Relaxed crystal structures

FeTcO3 (Cc), relaxed in r2SCAN+U:
{"group": "Cc", "cell": {"a": 8.986, "b": 5.169, "c": 5.533, "beta": 122.39}, "sites": [["Fe", "4a", 0, 0.2474, 0], ["Tc", "4a", 0.2126, 0.2508, 0.6151], ["O", "4a", 0.1289, 0.4505, 0.829], ["O", "4a", 0.2686, 0.0632, 0.349], ["O", "4a", 0.4591, 0.3917, 0.8395]]}

Ni6Fe2O9 (P-31m), relaxed in r2SCAN+U:
{"group": "P-31m", "cell": {"a": 5.125, "c": 7.212}, "sites": [["Fe", "2c", "1/3", "2/3", 0], ["Ni", "6k", 0.6742, 0, 0.3322], ["O", "6k", 0.3596, 0, 0.1676], ["O", "1b", 0, 0, 0.5], ["O", "2d", "1/3", "2/3", 0.5]]}

FeOsO4 (P21212), relaxed in r2SCAN+U:
{"group": "P2_12_12", "cell": {"a": 4.527, "b": 4.977, "c": 5.605}, "sites": [["Fe", "2a", 0, 0, 0.0742], ["Os", "2b", 0, 0.5, 0.3957], ["O", "4c", 0.2257, 0.6698, 0.1403], ["O", "4c", 0.2352, 0.1724, 0.3782]]}

FeReO4 (P21212), relaxed in r2SCAN+U:
{"group": "P2_12_12", "cell": {"a": 4.553, "b": 5.03, "c": 5.572}, "sites": [["Fe", "2a", 0, 0, 0.0775], ["Re", "2b", 0, 0.5, 0.3975], ["O", "4c", 0.2201, 0.6672, 0.1385], ["O", "4c", 0.2414, 0.1695, 0.3808]]}

FeOsO4 (Pnc2), relaxed in r2SCAN+U:
{"group": "Pnc2", "cell": {"a": 5.031, "b": 4.492, "c": 5.57}, "sites": [["Os", "2a", 0, 0, 0.157], ["Fe", "2b", 0.5, 0, 0.8383], ["O", "4c", 0.1598, 0.258, 0.3968], ["O", "4c", 0.3247, 0.723, 0.6277]]}

FeOsO4 (C2/m), relaxed in r2SCAN+U:
{"group": "C2/m", "cell": {"a": 9.41, "b": 5.76, "c": 4.72, "beta": 93.63}, "sites": [["Os", "4g", 0, 0.225, 0], ["Fe", "4i", 0.2683, 0, 0.4844], ["O", "8j", 0.1477, 0.2403, 0.2978], ["O", "4i", 0.1097, 0, 0.792], ["O", "4i", 0.5881, 0, 0.8191]]}

FeOsO4 (P-421m), relaxed in r2SCAN+U:
{"group": "P-42_1m", "cell": {"a": 4.587, "c": 6.075}, "sites": [["Os", "2c", 0, 0.5, 0.1274], ["Fe", "2c", 0, 0.5, 0.6202], ["O", "4e", 0.3001, 0.8001, 0.1157], ["O", "4e", 0.3036, 0.8036, 0.6344]]}
